Relaxed surfaces of HfTi3N (Pmn21)

Miller indices refer to the conventional cell with roughly a = 6.0 Å, b = 5.4 Å, c = 4.9 Å. A slab's termination, or an adsorbate's site, needn't be the most stable one. Unless it was free, the lattice is the bulk crystal's, which may come from another functional.

A (001) slab (4 Hf, 4 N and 12 Ti atoms), relaxed in RPBE with the first 14 atoms held:
20
Lattice="5.4251 0 0 0 6.0421 0 0 0 23.5712" pbc="T T F"
Ti 1.006 0 6.393
Ti 3.505 1.523 6.354
Hf 0.762 3.021 6.386
Ti 3.505 4.519 6.354
N 2.749 0 7.507
Hf 4.588 0 8.704
Ti 1.947 1.496 8.698
Ti 1.947 4.547 8.698
Ti 4.441 3.021 8.761
N 2.682 3.021 9.925
Ti 3.478 1.526 11.147
Ti 3.478 4.517 11.147
Ti 0.985 0 11.21
Hf 0.838 3.021 11.152
N 2.716 0 12.337
Hf 4.56 0 13.464
Ti 1.971 1.52 13.602
Ti 4.489 3.021 13.639
Ti 1.971 4.522 13.602
N 2.792 3.021 14.486

A (001) slab (4 Hf, 4 N and 12 Ti atoms), relaxed in RPBE with the first 11 atoms held:
20
Lattice="5.4251 0 0 0 6.0421 0 0 0 23.5712" pbc="T T F"
N 2.8 3.021 6.58
Ti 4.498 3.021 7.421
Ti 1.976 1.52 7.463
Ti 1.976 4.522 7.463
Hf 4.58 0 7.588
N 2.743 0 8.698
Ti 0.985 0 9.862
Ti 3.478 1.526 9.925
Hf 0.838 3.021 9.919
Ti 3.478 4.517 9.925
N 2.682 3.021 11.147
Hf 4.603 0 12.418
Ti 1.948 1.506 12.402
Ti 4.406 3.021 12.397
Ti 1.948 4.536 12.402
N 2.744 0 13.59
Ti 1.008 0 14.71
Hf 0.761 3.021 14.714
Ti 3.498 1.516 14.755
Ti 3.498 4.526 14.755

A (001) slab with CO added as an adsorbate (1 C, 4 Hf, 4 N, 1 O and 12 Ti atoms), relaxed in RPBE with the first 11 atoms held:
22
Lattice="5.4251 0 0 0 6.0421 0 0 0 23.5712" pbc="T T F"
N 2.8 3.021 6.58
Ti 4.498 3.021 7.421
Ti 1.976 1.52 7.463
Ti 1.976 4.522 7.463
Hf 4.58 0 7.588
N 2.743 0 8.698
Ti 0.985 0 9.862
Ti 3.478 1.526 9.925
Hf 0.838 3.021 9.919
Ti 3.478 4.517 9.925
N 2.682 3.021 11.147
Hf 4.588 0.011 12.342
Ti 1.92 1.498 12.371
Ti 4.416 3.021 12.392
Ti 1.948 4.505 12.431
N 2.719 0.006 13.551
Ti 1.006 0.019 14.734
Ti 3.474 1.543 14.711
Hf 0.782 2.969 14.826
Ti 3.597 4.741 14.861
C 4.584 0.129 15.818
O 5.247 1.328 16.009

A (001) slab with CO added as an adsorbate (1 C, 4 Hf, 4 N, 1 O and 12 Ti atoms), relaxed in RPBE with the first 11 atoms held:
22
Lattice="5.4251 0 0 0 6.0421 0 0 0 23.5712" pbc="T T F"
N 2.8 3.021 6.58
Ti 4.498 3.021 7.421
Ti 1.976 1.52 7.463
Ti 1.976 4.522 7.463
Hf 4.58 0 7.588
N 2.743 0 8.698
Ti 0.985 0 9.862
Ti 3.478 1.526 9.925
Hf 0.838 3.021 9.919
Ti 3.478 4.517 9.925
N 2.682 3.021 11.147
Hf 4.587 6.031 12.346
Ti 1.962 1.524 12.411
Ti 4.402 2.997 12.387
Ti 1.938 4.559 12.368
N 2.709 0.006 13.587
Ti 3.526 4.483 14.698
Ti 0.912 6.026 14.72
Ti 3.667 1.257 14.869
Hf 0.769 3.091 14.874
C 5.258 4.642 15.915
O 4.571 5.835 16.059

A (001) slab with CO added as an adsorbate (1 C, 4 Hf, 4 N, 1 O and 12 Ti atoms), relaxed in RPBE with the first 11 atoms held:
22
Lattice="5.4251 0 0 0 6.0421 0 0 0 23.5712" pbc="T T F"
N 2.8 3.021 6.58
Ti 4.498 3.021 7.421
Ti 1.976 1.52 7.463
Ti 1.976 4.522 7.463
Hf 4.58 0 7.588
N 2.743 0 8.698
Ti 0.985 0 9.862
Ti 3.478 1.526 9.925
Hf 0.838 3.021 9.919
Ti 3.478 4.517 9.925
N 2.682 3.021 11.147
Ti 1.976 1.453 12.347
Ti 4.378 2.995 12.351
Ti 1.959 4.55 12.392
Hf 4.656 5.981 12.439
N 2.793 6.014 13.624
Hf 0.725 3.092 14.649
Ti 1.088 0.121 14.826
Ti 3.592 1.404 14.808
Ti 3.421 4.362 14.783
C 1.845 1.61 15.906
O 2.549 2.82 16.006
